Relaxed structures: amorphous Ge21Si9Te47.6Se22.4

A learned potential made each cell by melting and quenching, and set its density. DFT then relaxed only the atoms.

A cell of the glass (Ge17Se18Si7Te38), relaxed in r2SCAN-D3:
80
Lattice="14.0023 0 0 0 14.0023 0 0 0 14.0023" pbc="T T T"
Te 3.357 1.85 0.258
Te 3.127 4.608 0.298
Se 7.917 9.817 0.337
Te 3.91 8.409 0.405
Te 4.83 12.362 0.834
Te 6.74 1.415 0.944
Se 7.386 6.375 1.122
Se 13.795 0.118 1.323
Ge 0.795 4.584 1.446
Te 0.222 7.122 1.551
Ge 6.249 8.447 1.578
Te 8.794 3.066 1.729
Ge 9.138 11.642 1.835
Ge 6.992 13.093 2.195
Te 1.441 10.57 2.461
Si 7.537 4.941 2.886
Si 0.831 0.949 3.214
Te 12.773 10.074 3.204
Te 11.707 12.639 3.447
Te 3.327 0.576 3.457
Te 5.327 3.878 3.708
Te 0.601 3.426 3.755
Ge 3.112 9.266 4.008
Te 5.865 9.352 3.952
Te 2.147 6.827 4.083
Te 9.136 9.448 4.175
Te 11.129 2.313 4.449
Se 8.83 5.676 4.568
Te 6.245 13.156 4.72
Te 13.849 13.588 5.121
Ge 8.929 3.307 5.39
Te 4.419 5.777 5.568
Te 8.772 13.607 5.664
Ge 6.47 2.519 5.997
Ge 9.534 11.126 6.089
Te 2.862 13.866 6.154
Ge 13.936 7.916 6.384
Te 2.833 10.137 6.498
Te 11.244 7.174 6.845
Ge 12.147 2.453 6.932
Se 11.805 11.075 6.854
Te 3.109 2.486 7.042
Se 7.411 8.207 7.302
Te 6.674 4.889 7.42
Se 0.834 5.84 7.504
Se 9.977 3.872 7.616
Se 3.632 8.153 7.925
Ge 8.394 10.228 8.1
Se 10.947 0.468 8.16
Si 11.526 9.223 8.19
Se 7.256 1.316 8.727
Si 5.713 8.802 8.673
Si 9.488 1.998 8.87
Te 6.13 11.284 8.939
Se 13.719 8.997 8.959
Si 13.891 6.658 9.345
Si 2.569 2.134 9.463
Ge 6.375 3.426 9.545
Se 10.002 9.704 9.824
Se 0.357 2.502 9.969
Se 11.887 5.776 10.01
Se 2.841 0.018 10.282
Te 4 3.892 10.551
Te 12.683 12.813 10.701
Te 5.9 7.585 10.873
Se 9.833 2.468 11.078
Te 2.651 10.607 11.133
Ge 0.628 0.461 11.199
Se 1.232 6.295 11.186
Te 8.109 4.357 11.288
Te 7.982 12.775 11.751
Ge 13.112 5.659 12.066
Ge 4.745 9.508 12.206
Te 0.557 9.519 12.55
Ge 6.378 11.213 13.07
Te 12.607 11.524 13.114
Ge 0.869 1.319 13.554
Te 13.167 3.414 13.656
Te 9.886 13.312 13.68
Te 11.972 7.109 13.865

A cell of the glass (Ge17Se18Si7Te38), relaxed in r2SCAN-D3:
80
Lattice="14.0023 0 0 0 14.0023 0 0 0 14.0023" pbc="T T T"
Te 12.571 4.814 0.186
Te 3.005 12.607 0.292
Te 11.859 0.85 0.483
Ge 12.565 7.477 0.473
Te 5.34 4.115 0.771
Te 8.334 2.262 1.333
Ge 7.444 13.822 1.337
Te 2.157 6.7 1.595
Ge 8.43 6.26 1.992
Te 12.835 12.982 2.219
Te 1.664 1.655 2.318
Se 9.065 8.508 2.434
Te 8.946 12.173 2.642
Se 5.498 13.716 2.738
Se 12.741 7.924 2.847
Te 5.936 5.693 3.014
Se 5.486 10.024 3.028
Se 10.066 5.194 3.362
Si 10.662 7.381 3.625
Si 6.651 11.927 3.581
Si 13.829 0.726 3.75
Te 2.249 3.938 3.723
Te 8.37 1.99 4.268
Se 12.178 2.147 4.435
Ge 6.593 3.759 4.815
Si 5.385 9.997 5.3
Te 4.117 2.839 5.481
Se 10.308 8.11 5.749
Se 0.423 13.74 5.728
Te 2.11 6.564 5.797
Se 6.764 11.716 5.845
Se 12.616 5.095 6.072
Se 3.309 10.359 6.14
Se 6.037 8.01 6.21
Te 10.349 12.965 6.204
Ge 12.299 0.69 6.329
Ge 3.746 8.167 6.942
Te 7.396 4.906 7.034
Si 11.75 6.924 7.107
Ge 3.423 4.865 7.429
Te 6.04 0.955 7.639
Se 1.508 3.226 7.684
Te 13.648 8.538 7.668
Te 8.323 2.489 7.979
Ge 13.273 4.205 8.258
Te 12.13 1.856 8.626
Si 10.593 12.175 8.594
Se 9.965 9.964 8.819
Se 10.597 6.369 8.97
Se 12.806 11.999 9.22
Si 12.196 9.805 9.28
Ge 3.697 8.129 9.417
Te 2.562 13.885 9.457
Te 5.712 11.274 9.777
Ge 5.159 13.843 9.815
Ge 2.361 2.426 9.875
Se 1.933 6.661 10.009
Te 9.275 13.623 10.145
Ge 12.687 5.795 10.285
Te 3.086 10.484 10.305
Te 4.665 3.583 10.373
Te 5.918 7.424 10.609
Se 12.781 8.743 11.228
Ge 2.943 5.154 11.58
Te 0.968 3.492 11.831
Ge 8.957 11.462 11.757
Te 11.232 4.11 11.892
Ge 5.914 0.644 12.051
Te 7.869 2.296 12.234
Te 13.592 0.387 12.26
Te 8.708 8.371 12.563
Te 0.652 12.002 12.849
Te 4.982 8.222 13.067
Ge 11.185 9.022 13.053
Te 6.769 12.419 13.214
Te 3.675 1.07 13.347
Te 8.524 5.782 13.437
Te 11.023 11.563 13.492
Te 0.944 8.364 13.748
Ge 3.818 5.991 13.755

A cell of the glass (Ge17Se18Si7Te38), relaxed in r2SCAN-D3:
80
Lattice="14.0023 0 0 0 14.0023 0 0 0 14.0023" pbc="T T T"
Ge 4.129 9.952 0.067
Te 3.333 3.93 0.214
Se 4.714 0.028 0.416
Se 0.038 4.997 0.476
Se 9.03 8.24 0.507
Si 6.931 0.624 0.662
Si 6.855 8.207 1.142
Te 13.786 0.879 1.186
Ge 4.519 6.124 1.173
Ge 4.422 2.036 1.654
Se 6.089 10.26 1.753
Se 8.194 13.07 1.783
Te 9.997 0.872 1.945
Se 6.759 2.543 1.908
Te 13.874 9.022 1.973
Te 12.906 3.361 2.064
Se 2.952 7.699 2.156
Te 11.503 10.416 2.234
Se 6.523 6.41 2.528
Si 9.998 8.406 2.577
Se 11.135 6.459 2.986
Te 1.415 11.977 3.397
Te 2.642 1.968 3.528
Ge 3.965 10.579 3.589
Ge 13.015 7.589 3.981
Te 8.323 8.87 4.418
Ge 3.006 7.032 4.482
Te 12.953 12.823 4.524
Se 5.093 12.63 4.615
Te 0.703 5.79 4.738
Ge 2.952 13.636 4.673
Te 4.606 5.008 4.927
Te 9.698 12.679 5.384
Te 3.889 9.069 5.791
Ge 10.011 10.15 5.941
Ge 12.106 8.809 5.973
Te 6.816 1.778 6.332
Te 10.416 2.382 6.351
Te 13.178 2.726 6.534
Ge 13.764 0.186 6.606
Se 13.978 10.006 6.824
Te 3.025 3.726 6.857
Se 11.468 6.859 7.239
Te 2.226 13.71 7.173
Te 7.833 5.9 7.396
Ge 10.304 0.034 7.554
Te 5.621 11.587 7.683
Ge 5.254 3.042 8.073
Ge 6.634 13.953 8.193
Se 0.809 6.762 8.402
Si 9.572 7.392 8.442
Te 9.305 9.891 8.404
Te 12.471 13.322 8.696
Si 0.379 8.961 8.8
Ge 6.16 5.069 9.237
Se 8.752 13.64 9.288
Te 4.571 7.13 9.369
Se 2.209 10.067 9.683
Te 5.043 1.175 9.856
Se 9.538 3.063 10.17
Ge 2.279 6.188 10.179
Te 6.51 10.629 10.157
Te 2.215 3.59 10.274
Te 12.605 9.376 10.57
Se 12.648 4.941 10.894
Te 9.401 7.115 10.936
Si 10.459 4.832 11.316
Te 1.886 13.881 11.606
Te 6.224 4.351 11.733
Ge 0.899 9.827 11.666
Te 4.694 11.621 11.982
Si 8.307 2.977 12.1
Te 1.529 7.267 12.547
Se 7.955 0.763 12.601
Te 0.895 2.381 12.68
Ge 12.783 6.538 12.811
Te 5.445 7.687 13.103
Te 1.153 11.873 13.385
Te 11.495 0.175 13.747
Te 9.773 4.244 13.69

A cell of the glass (Ge17Se18Si8Te39), relaxed in r2SCAN-D3:
82
Lattice="14.1127 0 0 0 14.1127 0 0 0 14.1127" pbc="T T T"
Si 10.07 13.354 0.518
Te 1.886 13.44 0.697
Se 7.95 6.112 0.829
Te 1.63 8.822 1.106
Te 5.515 10.389 1.125
Ge 13.374 13.499 1.338
Te 13.559 5.284 1.51
Ge 13.176 9.108 1.495
Te 4.881 2.86 1.632
Se 9.293 9.407 1.567
Te 9.423 1.346 1.731
Ge 10.057 11.576 2.143
Se 13.307 1.55 2.446
Ge 3.691 11.716 2.414
Te 1.963 5.64 2.539
Te 12.084 7.116 2.889
Ge 7.394 10.062 2.92
Ge 6.981 5.617 2.953
Te 12.667 11.413 3.01
Te 2.738 3.11 3.352
Se 5.08 7.013 3.352
Si 11.254 1.616 3.477
Se 6.738 3.377 3.541
Se 8.425 12.047 3.801
Te 4.803 13.407 4.037
Se 2.33 10.556 4.113
Te 10.838 3.92 4.41
Si 6.682 8.255 4.413
Se 8.421 6.773 4.508
Se 0.897 13.732 5.145
Si 2.811 12.471 5.312
Te 11.1 0.233 5.609
Te 12.518 8.94 5.695
Te 0.955 7.924 5.854
Te 0.564 3.281 6.024
Te 4.769 2.282 6.373
Te 5.793 9.161 6.596
Ge 10.541 2.592 6.669
Se 7.258 13.518 6.654
Si 0.958 0.988 6.982
Se 8.184 3.094 7.104
Te 9.422 10.637 7.31
Si 6.786 1.346 7.645
Te 6.529 6.815 7.846
Te 3.38 12.137 7.755
Te 13.398 10.602 7.862
Te 3.254 0.799 8.175
Te 9.849 6.179 8.186
Te 0.132 4.574 8.404
Ge 11.59 4.151 8.471
Ge 0.289 8.02 8.494
Ge 7.701 12.229 8.782
Te 13.578 0.477 8.884
Se 2.593 8.739 9.191
Ge 11.119 10.189 9.174
Te 9.957 13.76 9.299
Se 6.269 1.114 9.845
Te 4.216 4.684 9.885
Te 10.917 7.769 10.177
Ge 5.362 7.188 10.344
Ge 6.906 3.591 10.386
Te 11.673 3.254 10.929
Te 0.441 11.586 11.012
Te 1.113 1.549 11.148
Ge 10.896 11.853 11.058
Te 9.451 1.732 11.189
Si 2.089 9.685 11.163
Se 7.545 6.494 11.458
Te 4.411 12.695 11.46
Te 0.73 5.793 11.981
Te 8.675 10.688 11.972
Ge 1.965 13.397 12.091
Se 4.033 10.281 12.227
Ge 3.171 4.797 12.281
Ge 0.866 8.265 12.743
Se 6.579 3.241 12.854
Te 12.436 8.869 13.107
Si 6.561 5.488 13.22
Te 7.98 13.004 13.293
Se 12.025 13.219 13.429
Te 2.579 2.647 13.625
Se 4.444 6.366 13.571

A cell of the glass (Ge17Se18Si7Te38), relaxed in r2SCAN-D3:
80
Lattice="14.0023 0 0 0 14.0023 0 0 0 14.0023" pbc="T T T"
Te 12.501 10.563 0.064
Se 2.774 2.073 0.213
Se 6.331 10.578 0.506
Ge 0.461 2.499 0.829
Ge 4.304 9.156 0.832
Ge 0.901 9.918 0.781
Se 8.282 7.597 0.9
Se 0.965 7.514 1.049
Te 6.278 4.628 1.337
Si 11.952 5.478 1.491
Ge 3.667 5.197 1.741
Se 9.986 4.357 1.804
Te 13.807 0.139 1.889
Te 6.343 1.947 1.912
Si 7.877 9.642 1.883
Se 9.571 11.129 2.08
Si 3.86 1.729 2.221
Se 3.5 13.453 2.316
Te 0.009 4.409 2.53
Si 9.429 6.455 2.534
Se 11.545 7.319 2.807
Se 1.672 10.415 2.99
Te 11.483 0.727 3.235
Ge 1.736 8.047 3.276
Se 3.178 3.364 3.609
Te 4.11 7.137 3.673
Te 5.152 12.03 3.772
Te 7.291 9.339 4.339
Ge 9.92 10.232 4.407
Te 8.134 6.252 4.72
Te 1.131 0.445 4.788
Se 0.418 7.049 5.03
Te 13.373 10.945 5.254
Te 8.904 3.594 5.358
Si 12.696 0.584 5.464
Te 11.564 4.205 5.774
Te 9.408 12.591 5.771
Te 3.668 11.145 5.891
Te 6.012 0.536 6.168
Ge 13.202 8.639 6.367
Ge 11.884 12.599 6.581
Ge 3.63 3.01 6.672
Se 11.033 7.857 6.931
Se 12.148 2.113 7.076
Te 5.707 6.107 7.24
Ge 4.079 13.246 7.325
Ge 3.129 7.032 7.416
Te 1.964 0.891 7.477
Te 8.208 10.864 8.049
Te 5.868 2.448 8.24
Te 1.973 4.607 8.194
Te 0.351 8.319 8.703
Ge 11.947 7.316 9.096
Te 12.168 12.431 9.135
Te 8.921 0.929 9.237
Te 11.778 4.748 9.421
Ge 9.578 12.419 9.638
Si 5.668 6.373 9.704
Te 4.67 12.52 9.731
Te 3.804 8.064 9.946
Ge 5.083 0.992 10.349
Te 7.022 9.752 10.413
Si 2.957 4.015 10.487
Se 2.823 1.73 10.72
Te 7.862 7.129 10.741
Se 5.194 4.43 10.865
Te 10.956 8.816 10.945
Te 13.492 9.867 11.552
Ge 8.571 1.471 11.737
Ge 11.473 4.399 12.021
Te 1.374 5.039 12.078
Te 8.856 11.712 12.081
Te 8.86 3.99 12.253
Se 6.26 1.171 12.411
Ge 2.533 7.495 12.393
Te 12.771 2.208 12.819
Te 2.686 10.72 13.109
Te 10.199 13.966 13.093
Se 12.093 6.283 13.345
Se 4.662 7.091 13.525

A cell of the glass (Ge16Se18Si7Te38), relaxed in r2SCAN-D3:
79
Lattice="13.9554 0 0 0 13.9554 0 0 0 13.9554" pbc="T T T"
Ge 9.933 11.96 0.052
Se 7.964 13.314 0.257
Te 3.177 10.637 0.905
Te 1.423 12.732 1.003
Ge 8.943 2.335 1.375
Te 4.889 3.693 1.393
Te 12.392 5.709 1.546
Ge 1.196 8.923 1.495
Si 0.888 5.085 1.699
Te 5.152 1.011 1.938
Te 11.414 1.55 2.179
Se 9.072 4.847 2.161
Se 10.021 11.321 2.35
Si 8.187 12.669 2.437
Te 1.13 2.823 2.703
Ge 6.831 4.679 2.831
Se 6.171 11.65 2.838
Te 13.76 10.681 2.917
Te 1.858 6.932 3.225
Te 5.949 7.11 3.257
Se 8.593 0.273 4.039
Ge 6.424 1.264 4.191
Te 9.928 7.895 4.518
Se 6.653 3.488 4.938
Te 2.622 4.139 4.972
Te 13.457 8.767 4.963
Ge 5.923 11.85 5.191
Te 7.461 7.322 5.516
Te 12.495 5.468 5.612
Te 3.88 10.361 5.66
Te 11.846 12.671 5.656
Se 5.282 0.058 5.937
Te 11.185 9.923 6.171
Te 0.005 1.303 6.374
Se 7.807 11.072 6.416
Ge 0.458 3.898 6.495
Te 10.461 4.016 6.623
Te 3.778 6.097 6.868
Se 8.944 0.859 7.556
Si 10.882 13.592 7.831
Se 3.858 2.284 8.046
Ge 3.897 11.226 8.113
Ge 7.928 12.722 8.145
Ge 0.91 8.851 8.411
Si 4.668 4.426 8.454
Te 7.206 4.534 8.475
Te 1.811 12.615 8.614
Te 12.77 0.976 8.861
Te 0.762 4.225 9.087
Ge 5.672 12.646 9.2
Te 10.716 4.481 9.408
Te 3.676 8.926 9.424
Te 10.043 11.783 9.369
Te 11.459 7.076 9.492
Ge 0.151 6.709 9.597
Ge 4.729 0.967 9.854
Se 13.49 10.03 10.012
Se 7.407 8.083 10.396
Se 4.274 4.935 10.676
Si 6.402 4.146 10.814
Ge 1.695 11.018 10.829
Se 6.532 1.87 11.215
Ge 5.585 9.431 11.193
Se 5.981 11.758 11.4
Ge 0.282 6.546 12.126
Te 3.514 0.958 12.156
Te 1.042 13.575 12.245
Te 10.029 9.96 12.383
Si 7.457 7.225 12.514
Se 7.585 4.946 12.595
Te 13.59 2.512 12.679
Se 9.729 2.397 12.887
Te 12.09 4.992 12.856
Se 11.775 13.099 12.986
Te 13.828 8.887 13.164
Te 2.166 5.329 13.463
Te 5.401 8.351 13.516
Si 11.535 1.343 13.68
Te 9.493 7.784 13.944
